Relaxed surfaces of MgSbS2Br (C2/m)

Miller indices refer to the conventional cell with roughly a = 12.8 Å, b = 3.9 Å, c = 9.7 Å, beta = 91.7°. A slab's termination, or an adsorbate's site, needn't be the most stable one. Unless it was free, the lattice is the bulk crystal's, which may come from another functional.

A (001) slab (4 Br, 4 Mg, 8 S and 4 Sb atoms), relaxed in r2SCAN+rVV10 with the first 9 atoms held:
20
Lattice="3.8544 0 0 -1.9272 6.3018 0 0 0 31.6555" pbc="T T F"
S 0 4.555 12.112
Mg 0 0 12.598
S 1.927 1.747 13.085
Sb 0 3.614 14.438
S 1.927 5.319 14.93
Br 1.927 1.6 16.726
Mg 1.927 6.196 17.381
Br 0 4.491 18.036
S 0 0.772 19.832
Br 1.927 1.466 6.922
Mg 0 0.058 7.903
Br 0 4.587 8.417
S 0 0.997 10.285
Sb 1.927 2.683 10.775
Sb 1.927 2.435 20.334
S 0 4.386 21.668
Mg 1.927 6.127 22.204
S 1.927 1.542 22.639
Sb 0.001 3.57 23.969
S 1.928 5.172 24.559

A (101) slab (6 Br, 6 Mg, 12 S and 6 Sb atoms), relaxed in r2SCAN+rVV10:
30
Lattice="3.8544 0 0 0 15.9911 0 0 0 24.7293" pbc="T T F"
S 0 9.896 7.118
S 1.927 13.304 7.182
Br 1.927 1.338 7.904
Mg 1.927 11.076 8.347
Sb 0 8.016 8.578
Sb 0 14.222 8.615
Mg 0 2.948 8.706
Br 1.927 4.755 8.673
S 0 12.128 9.939
S 1.927 8.971 9.961
S 1.927 14.94 10.934
S 0 2.245 11.13
Br 0 6.282 11.748
Sb 1.927 12.785 12.094
Mg 0 0 12.365
Mg 1.927 7.996 12.365
Sb 1.927 3.206 12.635
Br 0 9.709 12.982
S 0 13.746 13.599
S 1.927 1.051 13.796
S 0 3.864 14.79
S 1.927 7.02 14.768
Mg 0 13.043 16.024
Sb 0 1.769 16.114
Br 1.927 11.236 16.056
Sb 0 7.975 16.151
Mg 1.927 4.915 16.383
Br 1.927 14.653 16.825
S 1.927 2.687 17.548
S 0 6.095 17.611

A (201) slab (6 Br, 6 Mg, 12 S and 6 Sb atoms), relaxed in r2SCAN+rVV10 with the first 14 atoms held:
30
Lattice="3.8544 0 0 -1.9272 11.5724 0 0 0 30.1019" pbc="T T F"
Mg 0 4.013 11.483
S 0 10.991 12.369
Br 1.927 5.515 12.524
Sb 0 8.539 12.901
S 0 2.48 13.587
Mg 0 0 14.087
S 1.927 9.092 14.587
Sb 1.927 3.034 15.273
Br 0 6.058 15.65
S 1.927 0.581 15.805
Mg 1.927 7.559 16.692
S 0 2.965 17.578
Br 0 9.061 17.733
Sb 0 0.513 18.11
S 1.927 7.577 7.146
Sb 1.927 5.331 7.865
S 0 10.715 8.354
Mg 0 8.258 8.757
S 0 5.711 9.485
Sb 1.927 11.071 10.033
Br 1.927 2.639 10.285
S 1.927 8.654 10.57
S 1.927 5.984 18.715
Mg 1.927 3.492 19.445
S 1.927 0.993 19.791
Sb 0 6.388 20.346
S 0 4.105 21.024
Br 1.927 9.422 21.167
Mg 0 11.122 21.912
Br 0 0.774 23.109

A (100) slab (4 Br, 4 Mg, 8 S and 4 Sb atoms), relaxed in r2SCAN+rVV10:
20
Lattice="3.8544 0 0 0 9.5681 0 0 0 25.9133" pbc="T T F"
Sb 0 7.514 7.476
S 0 0.253 8.041
Br 0 4.02 8.062
S 1.927 7.019 9.055
Mg 1.927 9.531 9.716
Mg 1.927 4.507 9.791
S 1.927 2.192 10.798
Br 0 5.305 11.462
S 0 8.989 11.576
Sb 0 1.722 12.5
Sb 1.927 7.707 13.413
S 1.927 0.44 14.337
Br 1.927 4.124 14.452
S 0 7.237 15.115
Mg 0 4.922 16.122
Mg 0 9.467 16.197
S 0 2.41 16.859
Br 1.927 5.409 17.851
S 1.927 9.176 17.872
Sb 1.927 1.915 18.437

A (001) slab (6 Br, 6 Mg, 12 S and 6 Sb atoms), relaxed in r2SCAN+rVV10 with the first 12 atoms held:
30
Lattice="3.8544 0 0 -1.9272 6.3018 0 0 0 41.2213" pbc="T T F"
S 1.927 5.319 14.93
Br 1.927 1.6 16.726
Mg 1.927 6.196 17.381
Br 0 4.491 18.036
S 0 0.772 19.832
Sb 1.927 2.477 20.324
S 0 4.344 21.677
Mg 1.927 6.091 22.164
S 1.927 1.536 22.65
Sb 0 3.403 24.004
S 1.927 5.108 24.495
Br 1.927 1.389 26.292
Br 1.927 1.488 6.928
Mg 0 0.068 7.898
Br 0 4.602 8.412
S -0.001 1.002 10.277
Sb 1.926 2.684 10.762
S 0 4.567 12.122
Mg 0 0.015 12.602
S 1.927 1.757 13.068
Sb 0 3.646 14.427
Mg 1.927 5.994 26.939
Br 0 4.309 27.596
S 0 0.566 29.404
Sb 1.927 2.228 29.905
S 0 4.182 31.238
Mg 1.927 5.921 31.774
S 1.927 1.338 32.21
Sb 0.001 3.365 33.539
S 1.928 4.966 34.13

A (001) slab (4 Br, 4 Mg, 8 S and 4 Sb atoms), relaxed in r2SCAN+rVV10 with the first 9 atoms held:
20
Lattice="3.834 0 0 -1.917 6.3013 0 0 0 31.6897" pbc="T T F"
S 1.917 5.325 11.828
Br 1.917 1.58 13.648
Mg 1.917 6.192 14.291
Br 0 4.502 14.935
S 0 0.758 16.755
Sb 1.917 2.436 17.255
S 0 4.341 18.617
Mg 1.917 6.083 19.089
S 1.917 1.523 19.561
S -0.001 0.909 7.091
Sb 1.916 2.515 7.684
S 0 4.541 9.021
Mg 1.917 6.262 9.452
S 1.917 1.699 9.987
Sb 0 3.657 11.328
Sb 0.001 3.414 20.922
S 1.917 5.1 21.419
Br 1.917 1.499 23.29
Mg 1.917 6.033 23.806
Br 0 4.612 24.781

A (101) slab (6 Br, 6 Mg, 12 S and 6 Sb atoms), relaxed in r2SCAN+rVV10:
30
Lattice="3.834 0 0 0 16.014 0 0 0 24.713" pbc="T T F"
S 0 9.916 7.099
S 1.917 13.323 7.16
Br 1.917 1.342 7.882
Mg 1.917 11.097 8.336
Sb 0 8.031 8.551
Sb 0 14.246 8.597
Mg 0 2.954 8.691
Br 1.917 4.764 8.663
S 1.917 8.98 9.947
S 0 12.148 9.919
S 1.917 14.963 10.927
S 0 2.245 11.114
Br 0 6.291 11.743
Sb 1.917 12.807 12.088
Mg 0 0 12.357
Mg 1.917 8.007 12.357
Sb 1.917 3.207 12.625
Br 0 9.723 12.97
S 0 13.769 13.599
S 1.917 1.051 13.786
S 0 3.866 14.794
S 1.917 7.034 14.766
Mg 0 13.06 16.022
Sb 0 1.768 16.116
Br 1.917 11.25 16.05
Sb 0 7.983 16.162
Mg 1.917 4.917 16.377
Br 1.917 14.672 16.831
S 1.917 2.69 17.553
S 0 6.098 17.614

A (201) slab (6 Br, 6 Mg, 12 S and 6 Sb atoms), relaxed in r2SCAN+rVV10 with the first 14 atoms held:
30
Lattice="3.834 0 0 -1.917 11.6005 0 0 0 30.091" pbc="T T F"
Mg 0 4.029 11.471
S 0 11.012 12.372
Br 1.917 5.511 12.507
Sb 0 8.591 12.912
S 0 2.479 13.573
Mg 0 0 14.077
S 1.917 9.121 14.582
Sb 1.917 3.009 15.242
Br 0 6.089 15.647
S 1.917 0.588 15.783
Mg 1.917 7.571 16.683
S 0 2.953 17.584
Br 0 9.053 17.719
Sb 0 0.532 18.124
S 1.917 7.601 7.122
Sb 1.917 5.354 7.842
S 0 10.745 8.324
Mg 0 8.283 8.741
S 0 5.73 9.469
Sb 1.917 11.095 10.007
Br 1.917 2.642 10.272
S 1.917 8.682 10.547
S 1.917 5.982 18.706
Mg 1.917 3.495 19.451
S 1.917 0.995 19.811
Sb 0 6.395 20.339
S 0 4.115 21.032
Br 1.917 9.439 21.18
Mg 0 11.137 21.928
Br 0 0.774 23.12

A (100) slab (4 Br, 4 Mg, 8 S and 4 Sb atoms), relaxed in r2SCAN+rVV10:
20
Lattice="3.834 0 0 0 9.5974 0 0 0 25.8446" pbc="T T F"
Sb 0 7.552 7.434
S 0 0.261 8.002
Br 0 4.038 8.017
S 1.917 7.046 9.017
Mg 1.917 9.561 9.683
Mg 1.917 4.528 9.75
S 1.917 2.202 10.757
Br 0 5.325 11.424
S 0 9.023 11.538
Sb 0 1.725 12.462
Sb 1.917 7.728 13.382
S 1.917 0.431 14.306
Br 1.917 4.128 14.421
S 0 7.252 15.088
Mg 0 4.926 16.094
Mg 0 9.49 16.162
S 0 2.407 16.827
Br 1.917 5.416 17.827
S 1.917 9.193 17.843
Sb 1.917 1.902 18.411

A (001) slab (6 Br, 6 Mg, 12 S and 6 Sb atoms), relaxed in r2SCAN+rVV10 with the first 12 atoms held:
30
Lattice="3.834 0 0 -1.917 6.3013 0 0 0 41.2846" pbc="T T F"
Br 0 4.502 14.935
S 0 0.758 16.755
Sb 1.917 2.436 17.255
S 0 4.341 18.617
Mg 1.917 6.083 19.089
S 1.917 1.523 19.561
Sb 0 3.428 20.923
S 1.917 5.106 21.423
Br 1.917 1.362 23.243
Mg 1.917 5.973 23.886
Br 0 4.284 24.53
S 0 0.539 26.35
S 0 0.913 7.084
Sb 1.916 2.519 7.677
S 0 4.546 9.013
Mg 1.917 6.266 9.445
S 1.917 1.704 9.98
Sb 0 3.662 11.321
S 1.917 5.33 11.821
Br 1.917 1.584 13.641
Mg 1.917 6.194 14.288
Sb 1.917 2.216 26.852
S 0 4.11 28.214
Mg 1.917 5.856 28.682
S 1.917 1.303 29.159
Sb 0.001 3.189 30.522
S 1.917 4.876 31.013
Br 1.917 1.275 32.889
Mg 1.917 5.807 33.402
Br 0 4.387 34.378
